Relaxed surfaces of OSc2Bi (P4/nmm)

Miller indices refer to the conventional cell with roughly a = 4.0 Å, c = 8.9 Å. A slab's termination, or an adsorbate's site, needn't be the most stable one. Unless it was free, the lattice is the bulk crystal's, which may come from another functional.

A (103) slab (10 Bi, 10 O and 20 Sc atoms, net moment 6.1 μB), relaxed in r2SCAN with the first 16 atoms held:
40
Lattice="4.1184 0 0 0 15.5886 0 0 0 27.4093" pbc="T T F"
Sc 1.03 6.246 11.821
O 3.089 14.041 11.821
Bi 1.03 9.169 12.243
Sc 1.03 14.506 12.425
Sc 3.089 11.944 12.473
Bi 3.089 1.691 12.655
Sc 3.089 4.614 13.077
O 1.03 12.409 13.077
Sc 1.03 2.982 14.332
O 3.089 10.777 14.332
Bi 1.03 5.905 14.755
Sc 1.03 11.241 14.937
Sc 3.089 8.68 14.984
Bi 3.089 14.016 15.166
Sc 3.089 1.35 15.588
O 1.03 9.145 15.588
Sc 3.089 12.267 7.234
Bi 1.03 14.075 7.707
Bi 3.089 9.508 7.774
Sc 3.089 2.797 8.306
O 1.03 2.631 8.41
Sc 1.03 10.971 9.518
O 3.089 1.33 9.597
Sc 3.089 14.822 9.927
Bi 3.089 5.213 9.96
Sc 1.03 1.75 10.312
Sc 3.089 8.204 10.297
O 1.03 15.307 10.572
O 3.089 7.878 16.838
Sc 3.089 5.847 17.097
Sc 1.03 14.982 17.112
Bi 1.03 2.384 17.449
Sc 1.03 8.363 17.482
O 1.03 6.267 17.812
Sc 3.089 12.214 17.891
O 3.089 4.965 18.999
Sc 1.03 4.799 19.103
Bi 1.03 13.677 19.635
Bi 3.089 9.111 19.703
Sc 1.03 10.918 20.175

A (103) slab (10 Bi, 10 O and 20 Sc atoms, net moment 7.1 μB), relaxed in r2SCAN with the first 16 atoms held:
40
Lattice="4.1184 0 0 0 15.5886 0 0 0 27.8786" pbc="T T F"
Sc 1.03 0.45 12.473
O 3.089 8.244 12.473
Bi 1.03 3.373 12.895
Sc 3.089 6.147 13.124
Sc 1.03 8.709 13.077
Bi 3.089 11.484 13.306
O 1.03 6.612 13.728
Sc 3.089 14.407 13.728
O 3.089 4.98 14.984
Sc 1.03 12.775 14.984
Bi 1.03 0.109 15.406
Sc 3.089 2.883 15.635
Sc 1.03 5.445 15.588
Bi 3.089 8.22 15.817
O 1.03 3.348 16.24
Sc 3.089 11.143 16.24
Bi 1.03 9.025 7.793
Sc 3.089 6.99 7.948
O 3.089 13.491 7.874
Bi 3.089 4.13 8.334
Sc 3.089 11.548 8.397
Sc 1.03 14 8.532
O 1.03 12.149 9.036
Sc 1.03 5.422 10.18
O 3.089 10.976 10.289
Bi 3.089 15.254 10.548
Sc 3.089 8.907 10.576
Sc 3.089 2.758 10.85
Sc 1.03 11.393 10.979
O 1.03 9.384 11.184
O 3.089 2.046 17.477
Sc 3.089 0.071 17.745
Sc 1.03 9.132 17.769
Bi 1.03 12.126 18.018
Sc 1.03 2.451 18.15
O 1.03 0.494 18.433
Sc 3.089 6.469 18.631
Bi 3.089 3.578 20.193
Bi 1.03 7.917 20.337
Sc 1.03 5.229 21.067
